Relaxed structures from a DFT study of Ge on Si's site next to S on O's site in SiO2 (P3221)

They can include metastable forms, forms that only their symmetry keeps from distorting, and reference structures, such as a clean host or a free molecule. Many lattices were held, and may come from another functional. Learned potentials proposed many of the starting structures, and made any amorphous part.

A supercell with the defect (1 Ge, 95 O, 1 S and 47 Si atoms), relaxed in r2SCAN:
144
Lattice="-12.2981 4.2602 0 -2.4596 -12.7805 0 7.3788 4.2602 10.8321" pbc="T T T"
Si -8.488 -6.257 0.006
Si -3.638 -6.225 0.008
Si -1.19 -2.001 0.068
O -4.649 -10.161 0.6
O -7 -6.044 0.592
O -2.16 -6.007 0.622
O -11.72 -5.92 0.551
O -9.56 -1.771 0.64
O -7.1 2.54 0.609
O -4.649 -1.753 0.653
O -12.021 2.422 0.711
O -7.096 -2.515 1.144
O -9.529 1.74 1.119
O -4.644 1.822 1.107
O -9.396 -6.774 1.245
O -4.58 -6.758 1.212
O -12.012 -2.542 1.164
O -2.2 -2.459 1.244
S -2.056 -11.67 1.363
Si -6.063 -6.551 1.811
Si -10.889 -6.519 1.812
Si -1.175 -6.539 1.793
Si -8.548 -2.268 1.799
Si -3.689 -2.293 1.839
Si -10.96 1.938 1.828
Si -6.101 2.02 1.767
Si -3.853 -10.748 1.868
O -11.489 -7.897 2.408
O -6.597 -7.941 2.433
O -1.718 -7.919 2.431
O -9.06 -3.65 2.448
O -4.197 -3.712 2.415
O -6.601 0.62 2.398
O -11.442 0.535 2.456
O -2.166 0.76 2.466
O -3.663 -9.611 2.987
O -6.056 -5.45 2.998
O -10.89 -5.437 3.015
O -1.084 -5.425 2.965
O 1.467 -1.223 3.01
O -8.457 -1.148 2.962
O -6.036 3.111 2.958
O -3.702 -1.244 3.075
Si -7.539 -8.545 3.605
Si -2.644 -8.523 3.61
Si -9.969 -4.266 3.633
Si -5.114 -4.297 3.616
Si -0.129 -4.293 3.606
Si -7.506 -0.005 3.587
Si -9.926 4.243 3.601
Si -2.829 -0.039 3.694
O -6.031 -3.133 4.249
O -1.036 -3.098 4.197
O -8.437 1.134 4.248
O -8.458 -7.391 4.256
O -3.552 -7.37 4.264
O -10.904 -3.122 4.278
O 1.428 1.081 4.31
O -3.77 0.987 4.496
O -1.696 -9.19 4.734
O -6.553 -0.619 4.74
O -1.665 -0.598 4.667
O -8.942 3.661 4.741
O -9.015 -4.869 4.789
O -4.172 -4.889 4.791
O 0.77 -4.894 4.805
O -4.145 3.587 4.758
Si -1.104 -1.956 5.338
Si -8.516 -6.268 5.417
Si -3.626 -6.263 5.434
Si 1.313 -6.268 5.447
Si -6.059 -2.003 5.406
Si 1.319 2.241 5.424
Si -8.485 2.266 5.4
Si -3.66 2.244 5.506
O -7.051 -6.048 6.047
O -2.156 -6.022 6.048
O 0.35 -1.682 5.981
O -7.025 2.491 6.044
O -2.146 2.454 6.027
O -9.54 -1.75 6.112
O -4.596 -1.801 6.057
O 2.766 2.532 6.076
O -2.087 -2.453 6.516
O -4.61 -6.809 6.598
O 0.304 -6.781 6.599
O -7.074 -2.472 6.569
O 2.785 -2.461 6.561
O 0.313 1.76 6.596
O -7.066 6.026 6.582
O -4.583 1.89 6.779
Si -6.071 -6.539 7.232
Si -1.161 -6.524 7.217
Si -3.543 -2.297 7.182
Si 1.311 -2.213 7.173
Si -1.155 1.989 7.222
Si 3.775 2.011 7.229
Si -8.513 -2.257 7.254
Si -6.101 2.041 7.288
O -3.954 -3.753 7.762
O 0.732 -3.591 7.784
O -1.68 -7.91 7.855
O -9.008 -3.654 7.895
O -6.633 0.641 7.879
O -1.669 0.608 7.877
O 3.253 0.625 7.868
O -4.19 4.897 7.91
O -5.973 -5.376 8.348
O -1.107 -5.387 8.364
O 3.85 -5.413 8.439
O -3.491 -1.203 8.376
O 1.366 -1.117 8.362
O -1.116 3.13 8.37
O 3.852 3.122 8.4
O -6.131 3.168 8.444
Si -4.993 -4.227 8.913
Si 2.329 -8.517 9.047
Si -0.179 -4.215 8.966
Si -2.599 -0.031 9.038
Si 2.293 0.026 9.024
Si -0.181 4.279 9.011
Si -7.579 0.057 9.054
Si -5.131 4.271 9.07
O -5.852 -2.919 9.31
O 1.39 -7.351 9.649
O -1.113 -3.09 9.644
O 3.751 -3.05 9.635
O 1.355 1.192 9.629
O -1.103 5.464 9.607
O -3.56 1.102 9.67
O -6.059 5.407 9.734
O 0.78 -4.825 10.113
O -4.19 -4.819 10.194
O -1.655 -0.61 10.22
O 3.19 -0.576 10.229
O -4.178 3.608 10.193
O 5.69 3.645 10.24
O 0.732 3.672 10.204
O -6.646 -0.419 10.295
Si 1.279 -6.201 10.775
Ge -5.95 -1.939 10.76
Si -3.638 2.227 10.829
Si 1.276 2.282 10.821
Si -1.178 6.562 10.793
